Relaxed structures: P-6m2 WC(10-11) on I4/mmm TiH2(101)

6 cells of WC(10-11) on 8 of TiH2(101), with [11-2-3] along [3-1-3]; the film is strained by +2.6% and −1.0% in the plane and −0.4% along its normal. The learned potential PET-MAD placed the film on the substrate, for up to three pairs of terminations. DFT then relaxed up to 6 Å on each side of the interface, with the rest of the substrate held and the rest of the film rigid, and the same atoms of each slab alone.

The interface (42 C, 64 H, 32 Ti and 42 W atoms), relaxed in r2SCAN+rVV10:
180
Lattice="-5.8993 5.4575 0 -6.3926 -5.4575 0 0 0 35.84" pbc="T T F"
H -5.881 -3.914 6.876
H -10.367 -1.185 6.876
H -7.294 -1.185 6.876
H -4.221 -1.185 6.876
H -8.707 1.544 6.876
H -5.634 1.544 6.876
H -2.561 1.544 6.876
H -7.047 4.272 6.876
Ti -7.388 -2.997 7.66
Ti -4.315 -2.997 7.66
Ti -11.874 -0.268 7.66
Ti -8.801 -0.268 7.66
Ti -5.728 -0.268 7.66
Ti -2.655 -0.268 7.66
Ti -7.142 2.461 7.66
Ti -4.069 2.461 7.66
H -8.922 -2.065 8.251
H -5.849 -2.065 8.251
H -2.776 -2.065 8.251
H -10.335 0.664 8.251
H -7.262 0.664 8.251
H -4.189 0.664 8.251
H -1.116 0.664 8.251
H -5.602 3.393 8.251
H -7.453 -2.953 9.502
H -4.38 -2.953 9.502
H -11.939 -0.225 9.502
H -8.866 -0.225 9.502
H -5.794 -0.225 9.502
H -2.721 -0.225 9.502
H -7.207 2.504 9.502
H -4.134 2.504 9.502
Ti -8.987 -2.017 10.158
Ti -5.914 -2.017 10.158
Ti -2.841 -2.017 10.158
Ti -10.4 0.712 10.158
Ti -7.327 0.712 10.158
Ti -4.254 0.712 10.158
Ti -1.181 0.712 10.158
Ti -5.667 3.441 10.158
H -6.033 -3.814 10.774
H -10.519 -1.086 10.774
H -7.446 -1.086 10.774
H -4.374 -1.086 10.774
H -1.301 -1.086 10.774
H -8.86 1.643 10.774
H -5.787 1.643 10.774
H -2.714 1.643 10.774
H -2.928 -1.971 12.045
H -10.511 0.736 12.047
H -7.402 0.724 12.047
H -5.766 3.454 12.046
H -9.051 -1.996 12.065
H -5.953 -1.972 12.079
H -4.295 0.732 12.081
H -1.255 0.775 12.064
Ti -8.978 1.673 12.63
Ti -6.113 -3.751 12.725
Ti -10.624 -1.077 12.654
Ti -7.486 -1.076 12.706
Ti -1.402 -1.021 12.67
Ti -5.84 1.635 12.672
Ti -4.414 -1.048 12.779
Ti -2.768 1.683 12.755
H -9.045 -0.154 13.209
H -7.38 2.598 13.159
H -12.122 -0.114 13.294
H -7.612 -2.844 13.425
H -4.556 -2.846 13.387
H -5.952 -0.149 13.412
H -2.877 -0.093 13.419
H -4.322 2.567 13.363
H -10.651 -1.155 14.507
H -1.389 -1.02 14.526
H -9.014 1.625 14.465
H -6.079 -3.744 14.613
H -7.566 -1.061 14.649
H -5.974 1.63 14.607
H -4.432 -1.019 14.685
H -2.829 1.721 14.692
Ti -7.535 2.589 14.999
Ti -9.185 -0.153 15.072
Ti -12.032 -0.193 15.214
Ti -4.507 2.597 15.313
Ti -4.44 -2.913 15.378
Ti -6.069 -0.106 15.413
Ti -2.816 -0.077 15.43
Ti -7.63 -2.799 15.45
H -9.278 -1.925 15.74
H -10.547 0.78 15.723
H -4.462 0.79 15.748
H -6.017 -1.918 15.776
H -7.704 0.832 15.778
H -1.186 0.84 15.838
H -6.146 3.509 15.866
H -2.769 -1.87 15.972
W -9.723 -1.785 17.53
W -8.532 0.936 17.493
W -7.386 3.627 17.507
W -6.844 -4.597 17.559
W -5.685 -1.869 17.587
W -4.494 0.89 17.576
C -7.739 -2.622 17.739
C -2.518 0.075 17.744
C -3.691 -2.674 17.773
C -6.521 0.109 17.763
C -5.347 2.838 17.839
C -10.696 0.089 17.85
W -4.673 -3.831 19.349
W -3.526 -1.11 19.34
W -6.459 1.648 19.349
W -7.626 -1.079 19.353
W -2.386 1.642 19.359
W -5.309 4.377 19.368
C -6.759 -4.591 19.704
C -9.693 -1.866 19.705
C -5.606 -1.862 19.715
C -8.55 0.861 19.68
C -4.448 0.859 19.718
C -7.414 3.583 19.68
W -6.648 -3.049 21.249
W -1.404 -0.326 21.244
W -8.444 2.402 21.242
W -9.588 -0.321 21.252
W -5.493 -0.322 21.252
W -4.343 2.406 21.257
C -4.626 -3.83 21.558
C -7.568 -1.101 21.557
C -3.474 -1.107 21.552
C -6.422 1.627 21.554
C -2.323 1.625 21.558
C -5.278 4.356 21.559
W -8.617 -2.287 23.118
W -4.519 -2.287 23.118
W -11.566 0.442 23.118
W -7.469 0.442 23.118
W -3.372 0.442 23.118
W -6.321 3.171 23.118
C -6.591 -3.064 23.438
C -9.541 -0.336 23.438
C -5.444 -0.336 23.438
C -1.347 -0.336 23.438
C -8.393 2.393 23.438
C -4.296 2.393 23.438
W -7.642 -4.248 25.003
W -10.592 -1.519 25.003
W -6.494 -1.519 25.003
W -2.397 -1.519 25.003
W -9.444 1.21 25.003
W -5.347 1.21 25.003
C -8.563 -2.298 25.312
C -4.466 -2.298 25.312
C -11.513 0.431 25.312
C -7.416 0.431 25.312
C -3.318 0.431 25.312
C -6.268 3.159 25.312
W -5.519 -3.481 26.901
W -8.469 -0.752 26.901
W -4.372 -0.752 26.901
W -7.321 1.977 26.901
W -3.224 1.977 26.901
W -6.174 4.706 26.901
C -7.603 -4.26 27.196
C -10.552 -1.531 27.196
C -6.455 -1.531 27.196
C -2.357 -1.531 27.196
C -9.404 1.198 27.196
C -5.307 1.198 27.196
W -7.541 -2.699 28.744
W -3.443 -2.699 28.744
W -10.49 0.03 28.744
W -6.393 0.03 28.744
W -2.296 0.03 28.744
W -5.245 2.759 28.744
C -5.438 -3.508 29.03
C -8.388 -0.78 29.03
C -4.29 -0.78 29.03
C -7.24 1.949 29.03
C -3.143 1.949 29.03
C -6.092 4.678 29.03

The strained slab of P-6m2 WC(10-11) alone (42 C and 42 W atoms), relaxed in r2SCAN+rVV10:
84
Lattice="-5.8993 5.4575 0 -6.3926 -5.4575 0 0 0 25.6" pbc="T T F"
W -6.801 -4.564 7.074
W -9.75 -1.835 7.074
W -5.653 -1.835 7.074
W -8.603 0.893 7.074
W -4.505 0.893 7.074
W -7.455 3.622 7.074
C -7.72 -2.615 7.296
C -3.622 -2.615 7.296
C -10.669 0.113 7.296
C -6.572 0.113 7.296
C -2.475 0.113 7.296
C -5.424 2.842 7.296
W -4.659 -3.808 8.863
W -7.609 -1.079 8.863
W -3.511 -1.079 8.863
W -6.461 1.65 8.863
W -2.364 1.65 8.863
W -5.313 4.378 8.863
C -6.741 -4.583 9.158
C -9.691 -1.855 9.158
C -5.594 -1.855 9.158
C -8.543 0.874 9.158
C -4.446 0.874 9.158
C -7.396 3.603 9.158
W -6.639 -3.044 10.74
W -9.588 -0.315 10.74
W -5.491 -0.315 10.74
W -1.394 -0.315 10.74
W -8.441 2.414 10.74
W -4.344 2.414 10.74
C -4.615 -3.825 11.054
C -7.564 -1.096 11.054
C -3.467 -1.096 11.054
C -6.417 1.633 11.054
C -2.319 1.633 11.054
C -5.269 4.362 11.054
W -8.612 -2.28 12.612
W -4.515 -2.28 12.612
W -11.562 0.448 12.612
W -7.465 0.448 12.612
W -3.367 0.448 12.612
W -6.317 3.177 12.612
C -6.587 -3.058 12.932
C -9.537 -0.329 12.932
C -5.439 -0.329 12.932
C -1.342 -0.329 12.932
C -8.389 2.399 12.932
C -4.292 2.399 12.932
W -7.638 -4.242 14.496
W -10.587 -1.513 14.496
W -6.49 -1.513 14.496
W -2.393 -1.513 14.496
W -9.44 1.216 14.496
W -5.342 1.216 14.496
C -8.559 -2.292 14.806
C -4.462 -2.292 14.806
C -11.509 0.437 14.806
C -7.411 0.437 14.806
C -3.314 0.437 14.806
C -6.264 3.166 14.806
W -5.515 -3.474 16.395
W -8.465 -0.746 16.395
W -4.367 -0.746 16.395
W -7.317 1.983 16.395
W -3.22 1.983 16.395
W -6.169 4.712 16.395
C -7.598 -4.254 16.69
C -10.548 -1.525 16.69
C -6.451 -1.525 16.69
C -2.353 -1.525 16.69
C -9.4 1.204 16.69
C -5.303 1.204 16.69
W -7.536 -2.693 18.238
W -3.439 -2.693 18.238
W -10.486 0.036 18.238
W -6.389 0.036 18.238
W -2.291 0.036 18.238
W -5.241 2.765 18.238
C -5.434 -3.502 18.524
C -8.383 -0.773 18.524
C -4.286 -0.773 18.524
C -7.236 1.955 18.524
C -3.138 1.955 18.524
C -6.088 4.684 18.524
